Relaxed structures from a DFT study of interstitial H near the interface of Si4O5N2 on Si(001)

They can include metastable forms and reference structures, such as a clean host or a free molecule. Learned potentials proposed many of the starting structures, and made any amorphous part.

A periodic cell (H13N44O108Si308, charge -1), relaxed in HSE06:
473
Lattice="11.5491 11.5491 0 -11.5491 11.5491 0 -0.5436 -0.5228 28.8671" pbc="T T T"
O -0.638 7.272 0.16
O -0.672 18.863 0.16
O -11.16 11.348 0.337
O -8.249 11.309 0.348
O 0.405 11.33 0.308
O 3.306 11.311 0.351
Si -1.237 11.428 0.527
Si 10.296 11.407 0.531
Si 2.261 3.563 0.647
Si -2.241 3.82 0.574
O 5.178 6.051 0.613
Si 4.945 11.249 0.641
Si -6.604 11.258 0.629
Si -2.504 15.358 0.584
O 5.151 17.574 0.627
Si -6.982 7.531 0.689
Si 4.581 7.547 0.685
Si 2.177 15.105 0.665
Si 5.176 14.839 0.844
Si -6.244 14.887 0.769
Si -2.074 7.441 1.007
Si 2.283 7.579 1.048
Si -2.109 18.976 1.011
Si -9.703 11.348 1.143
Si 1.845 11.344 1.136
Si 2.268 19.124 1.054
H -3.88 15.08 1.392
Si 9.573 13.332 1.835
Si -1.939 13.353 1.816
O -5.99 8.079 1.857
O 5.559 8.088 1.868
Si 1.823 5.512 2.042
Si -1.992 9.575 1.969
Si 9.545 9.563 1.974
Si -6.042 16.795 2.048
Si -6.016 13.043 2.088
Si 5.492 13.008 2.145
Si 5.468 16.783 2.066
Si 1.787 17.063 2.052
Si -2.16 5.505 2.227
Si -9.682 13.384 2.23
Si 1.848 13.369 2.247
Si -2.168 17.035 2.218
Si -6.009 9.67 2.3
Si 5.539 9.674 2.313
Si 1.818 9.419 2.4
Si 1.817 20.969 2.402
Si -3.925 13.26 3.231
Si 7.591 13.269 3.275
Si -0.17 1.862 3.414
Si -0.132 5.549 3.428
Si -4.146 5.598 3.427
Si -3.925 9.654 3.402
Si 7.622 9.652 3.412
Si -0.178 13.383 3.422
Si -0.161 17.112 3.431
Si -4.132 17.169 3.429
Si 3.676 5.56 3.513
Si -0.211 9.449 3.529
Si 3.645 17.107 3.525
Si -0.215 20.995 3.527
Si -7.805 13.28 3.601
Si 3.707 13.27 3.64
Si -7.854 9.566 3.751
Si 3.69 9.567 3.757
Si -4.042 7.609 4.709
Si 7.503 7.608 4.726
Si -4.039 15.189 4.712
Si 7.505 15.195 4.745
Si -0.184 7.489 4.816
Si -0.172 11.441 4.801
Si 11.375 11.447 4.782
Si -3.956 11.497 4.818
Si 7.589 11.486 4.831
Si -0.188 19.039 4.825
Si -0.159 3.7 4.866
Si 3.709 7.51 4.884
Si -7.83 15.229 4.911
Si -0.165 15.245 4.854
Si 3.703 15.23 4.927
Si 3.702 19.063 4.886
Si -7.884 11.463 5.041
Si 3.647 11.449 5.066
Si -2.134 7.528 6.138
Si -2.135 19.083 6.147
Si -2.125 3.697 6.167
Si 1.764 3.68 6.233
Si 1.745 7.53 6.19
Si -5.901 7.554 6.189
Si 5.647 7.559 6.198
Si -9.863 11.441 6.243
Si -5.875 11.423 6.22
Si -2.066 11.438 6.195
Si 5.664 11.426 6.231
Si 9.489 11.446 6.195
Si -5.883 15.216 6.206
Si -2.131 15.243 6.153
Si 1.745 15.231 6.238
Si 5.65 15.219 6.223
Si 1.74 19.085 6.195
Si 1.675 11.428 6.269
Si -2.122 5.627 7.543
Si -2.095 9.476 7.51
Si 1.72 9.469 7.543
Si 9.455 9.481 7.513
Si -5.892 17.169 7.549
Si -2.123 17.171 7.537
Si 1.723 21.032 7.532
Si 1.733 1.78 7.61
Si -5.895 5.626 7.556
Si 1.756 5.624 7.577
Si -5.924 9.483 7.552
Si 5.623 9.483 7.562
Si -5.915 13.315 7.59
Si -2.09 13.341 7.568
Si 1.728 13.33 7.617
Si 5.631 13.316 7.6
Si 9.462 13.341 7.575
Si 1.752 17.176 7.58
Si -4.008 5.63 8.949
Si -0.185 5.632 8.923
Si 3.708 5.631 8.914
Si -7.891 9.498 8.87
Si -4.002 9.489 8.907
Si -0.184 9.484 8.904
Si 3.656 9.496 8.878
Si 7.548 9.492 8.912
Si -7.861 13.302 8.917
Si -4.006 13.307 8.941
Si 3.683 13.303 8.924
Si 7.543 13.308 8.946
Si -4.008 17.178 8.945
Si -0.19 17.181 8.923
Si 3.704 17.182 8.917
Si -0.179 21.041 8.9
Si -0.175 1.781 8.957
Si -0.183 13.329 8.958
Si -0.167 -0.158 10.311
Si -4.02 3.683 10.275
Si -0.166 3.698 10.292
Si -7.884 7.599 10.252
Si -4.011 7.584 10.278
Si -0.166 7.587 10.27
Si 3.668 7.595 10.254
Si 7.538 7.582 10.277
Si -7.882 11.383 10.282
Si -4.018 11.389 10.318
Si -0.169 11.389 10.31
Si 3.664 11.383 10.287
Si 7.531 11.39 10.322
Si -7.858 15.226 10.258
Si -4.021 15.23 10.272
Si -0.169 15.247 10.292
Si 3.69 15.227 10.261
Si -0.167 19.14 10.265
Si -2.104 3.648 11.612
Si 1.778 3.662 11.632
Si -2.08 7.61 11.624
Si -5.961 7.664 11.604
Si 5.59 7.662 11.606
Si -5.944 15.234 11.623
Si -2.106 15.196 11.612
Si 1.776 15.21 11.632
Si 5.604 15.235 11.625
Si 1.751 19.112 11.648
Si -2.079 19.16 11.622
Si 1.753 7.562 11.652
Si -9.779 11.382 11.684
Si -5.977 11.391 11.659
Si -2.087 11.396 11.68
Si 1.766 11.381 11.686
Si 5.571 11.391 11.662
Si 9.463 11.397 11.681
Si -2.059 5.618 12.835
Si -6.005 5.697 12.838
Si 5.543 5.696 12.838
Si -2.06 17.167 12.832
Si 1.762 5.591 12.959
Si -5.98 13.311 13.013
Si 5.568 13.311 13.015
Si 1.761 17.141 12.955
Si -2.1 1.766 13.051
Si 1.752 1.76 13.055
Si -9.744 9.464 13.075
Si -5.929 9.526 13.107
Si -2.096 9.497 13.073
Si 1.805 9.464 13.078
Si 5.62 9.525 13.109
Si 9.452 9.496 13.072
Si -2.1 13.313 13.051
Si 1.75 13.308 13.055
Si -4.027 5.778 14.027
Si -4.027 17.326 14.025
Si -0.207 5.446 14.244
Si -0.207 16.992 14.24
Si 3.702 5.676 14.3
Si 3.7 17.224 14.297
Si -0.179 1.716 14.434
Si -0.149 9.424 14.398
Si -4.063 13.278 14.375
Si -0.18 13.262 14.436
Si 7.486 13.279 14.376
Si -7.871 13.365 14.43
Si 3.675 13.364 14.431
Si -0.149 20.971 14.395
Si -7.834 9.46 14.519
Si 3.716 9.461 14.524
Si -3.989 9.628 14.51
Si 7.559 9.627 14.511
Si -4.218 3.867 15.275
Si -4.217 15.415 15.273
Si -0.121 7.367 15.529
Si -0.121 18.913 15.525
Si -4.013 7.545 15.575
Si -4.014 19.091 15.574
Si 3.608 3.813 15.737
Si 3.607 15.363 15.735
Si -0.266 3.622 15.827
Si -11.735 11.32 15.801
Si -0.187 11.32 15.808
Si -7.818 11.451 15.808
Si 3.729 11.453 15.813
Si -0.265 15.169 15.825
Si -7.807 7.47 15.861
Si 3.743 7.471 15.865
Si -3.93 11.541 16.054
Si 7.616 11.541 16.054
Si -2.486 3.867 16.743
Si -2.484 15.411 16.739
Si -2.063 7.083 16.77
Si -5.926 15.995 16.784
Si 5.62 15.998 16.781
Si -2.063 18.623 16.765
Si -5.76 6.799 16.935
Si 5.789 6.796 16.937
Si 1.694 6.882 16.923
Si 1.695 18.425 16.916
Si -9.805 11.741 17.013
Si 1.743 11.738 17.023
H -9.823 13.24 17.007
H 1.725 13.237 17.018
Si 1.701 4.376 17.056
Si 1.701 15.921 17.056
Si -5.978 11.514 17.306
Si 5.569 11.518 17.311
N -2.259 5.432 17.413
N -2.259 16.974 17.413
Si -1.874 11.518 17.477
Si 9.675 11.515 17.467
O -3.259 2.762 17.762
O -3.257 14.303 17.755
O 1.389 7.842 18.23
O -6.194 10.12 18.205
O 5.348 10.124 18.208
O 1.391 19.382 18.223
O -5.51 15.497 18.328
O 6.032 15.502 18.326
N -1.794 7.641 18.408
O 9.468 10.232 18.438
N -5.911 12.899 18.417
N 5.638 12.901 18.426
N -1.794 19.184 18.4
O -1.315 1.114 18.532
O 1.975 3.713 18.541
O -5.251 6.981 18.49
O 6.297 6.976 18.491
O -2.083 10.237 18.451
O -1.315 12.67 18.538
O 1.977 15.26 18.543
Si -4.653 14.144 18.591
Si 6.891 14.152 18.595
Si -1.857 6.017 18.948
Si -1.858 17.563 18.948
Si -2.168 8.946 19.419
Si -9.709 11.501 19.35
Si 1.837 11.504 19.363
Si -2.17 20.49 19.405
O -0.428 5.459 19.464
Si -7.126 9.949 19.548
O -0.427 17.008 19.466
O -8.133 8.674 19.563
O 3.412 8.679 19.572
Si 4.421 9.953 19.554
N -7.994 11.453 19.602
N 3.552 11.456 19.612
Si 1.807 8.378 19.69
Si 1.811 19.923 19.679
Si -7.016 12.877 19.783
Si 4.531 12.879 19.792
N 1.039 1.49 19.939
Si -4.413 7.072 19.878
N 1.037 13.043 19.948
Si -4.412 18.622 19.878
Si -0.684 1.314 20.034
Si 1.914 3.043 20.02
N -3.753 8.674 20.017
N 7.794 8.678 20.003
N -10.361 9.991 20.039
Si -0.688 12.874 20.042
Si 1.914 14.596 20.025
N -3.071 5.934 20.125
N 1.187 9.995 20.061
O -4.142 13.85 20.087
O 7.395 13.872 20.096
N -3.068 17.487 20.127
N -8.077 14.072 20.564
N 3.472 14.076 20.573
O 1.351 7.107 20.678
O 1.353 18.658 20.674
O -1.175 20.573 20.734
Si 0.435 5.711 20.819
O -1.176 9.034 20.752
O -6.143 9.715 20.806
O 5.41 9.719 20.807
O -3.997 11.244 20.841
O 7.549 11.257 20.806
Si 0.436 17.262 20.821
O -1.403 2.479 20.91
H -5.419 6.846 20.918
H 6.131 6.851 20.919
O -0.947 11.54 20.9
O 10.613 11.532 20.9
O -1.401 14.037 20.925
O 1.313 4.3 20.96
O 1.316 15.854 20.962
Si -4.543 9.741 21.081
Si 7.012 9.753 21.065
Si -0.104 10.199 21.187
Si -4.507 12.739 21.231
Si 7.038 12.743 21.226
Si -0.099 21.732 21.167
N -6.187 12.72 21.327
N 5.36 12.721 21.337
Si -2.545 5.65 21.732
Si -2.543 17.211 21.738
N -0.811 5.885 22.029
N -0.806 17.434 22.034
H -8.647 12.055 22.067
H 2.902 12.064 22.086
Si -7.678 13.153 22.063
Si 3.872 13.161 22.075
O -2.914 4.153 22.211
O -2.918 15.714 22.216
Si -2.3 2.667 22.271
Si -2.302 14.227 22.287
O 7.981 13.211 22.449
O -3.573 13.224 22.453
O -3.476 18.258 22.548
O -3.483 6.682 22.555
O -4.261 9.248 22.608
O 7.316 9.281 22.593
O -11.017 10.345 22.659
O 0.515 10.398 22.683
Si -4.352 7.797 23.325
Si 7.212 7.833 23.317
O -5.939 7.415 23.374
O 5.619 7.474 23.358
O -1.402 2.44 23.584
O -7.609 13.576 23.633
O 3.944 13.592 23.645
O -1.411 13.997 23.605
H 1.2 4.699 23.742
Si -0.608 6.169 23.722
Si -0.61 17.713 23.731
H 1.208 16.25 23.765
O -0.76 7.748 24.086
O -0.765 19.296 24.083
Si -10.562 10.87 24.153
Si 0.975 10.914 24.183
N 0.837 5.458 24.301
O 3.209 8.126 24.332
O -9.068 11.486 24.342
H -4.477 15.939 24.311
N 0.816 16.985 24.337
H -4.484 4.356 24.355
O -1.928 5.541 24.444
O -8.346 8.054 24.354
O 2.483 11.511 24.372
O -1.941 17.1 24.439
O 0.02 0.528 24.603
Si -6.863 7.489 24.703
Si 4.688 7.544 24.681
O 0.023 12.123 24.664
N -3.749 7.729 24.925
Si -7.986 12.57 24.9
Si 3.568 12.597 24.921
N -3.739 19.32 24.918
Si -1.072 1.653 24.955
Si -1.117 13.219 24.993
N 0.859 9.496 25.133
N -4.476 16.547 25.115
N 0.865 21.02 25.125
N -4.447 4.932 25.182
Si -3.183 6.077 25.322
O 4.572 6.056 25.342
Si -3.194 17.654 25.309
Si -0.655 8.753 25.363
O -6.68 11.754 25.391
O 4.893 11.816 25.428
O 4.6 17.553 25.38
Si -0.66 20.297 25.36
Si 2.179 8.508 25.544
O -1.788 9.89 25.467
O 9.775 9.909 25.467
Si -9.381 8.467 25.555
O -2.393 12.43 25.596
O 9.206 12.463 25.63
N -6.199 8.593 25.839
N 5.355 8.635 25.831
O -0.526 2.754 25.993
Si 1.335 5.542 25.953
Si -4.519 8.808 26.049
Si 7.037 8.838 26.047
N -4.306 10.523 26.039
N 7.258 10.56 26.045
Si 1.294 17.065 25.998
O -8.521 13.489 26.116
O 3.028 13.513 26.135
O -0.675 14.317 26.075
Si -5.842 16.714 26.122
Si -5.82 5.13 26.182
O 1.794 7.072 26.192
O 1.765 18.598 26.222
Si -2.681 10.992 26.275
Si 8.889 11.012 26.276
O 2.456 4.456 26.366
O 2.453 16.016 26.414
Si -5.666 11.432 26.637
O -0.661 7.899 26.727
O -8.62 9.337 26.669
O 2.936 9.367 26.669
Si 5.909 11.469 26.665
N -6.474 15.231 26.702
O -0.678 19.448 26.725
N 5.083 15.22 26.817
N -2.682 6.151 26.941
N -2.707 17.719 26.93
N -0.005 5.242 27.002
Si -8.145 14.835 26.983
Si 3.384 14.84 27.033
N -0.047 16.779 27.04
Si -7.126 9.074 27.191
Si 4.433 9.105 27.189
O -5.149 12.823 27.248
O 6.455 12.848 27.313
Si -0.382 3.599 27.358
O -5.251 6.014 27.429
Si -1.093 6.498 27.426
O -5.287 17.602 27.375
Si -1.122 18.052 27.434
Si -0.5 15.153 27.455
O -4.111 8.359 27.559
O 7.43 8.379 27.557
Si -5.429 14.336 27.801
N -6.482 10.514 27.88
N 5.079 10.543 27.891
O -2.336 10.998 27.861
O 9.216 11.008 27.866
Si -3.952 18.337 27.94
Si -3.921 6.78 27.954
Si 6.062 14.3 27.95
O -3.991 14.998 28.049
O 0.752 2.853 28.217
O -7.196 7.871 28.246
O 0.707 14.39 28.214
O -1.656 3.554 28.318
O 4.361 7.913 28.256
O -4.12 3.415 28.503
O -1.669 15.164 28.522
H 1.222 7.284 28.556
H 1.206 18.833 28.563
N 3.176 14.536 28.745
N -8.305 14.551 28.706
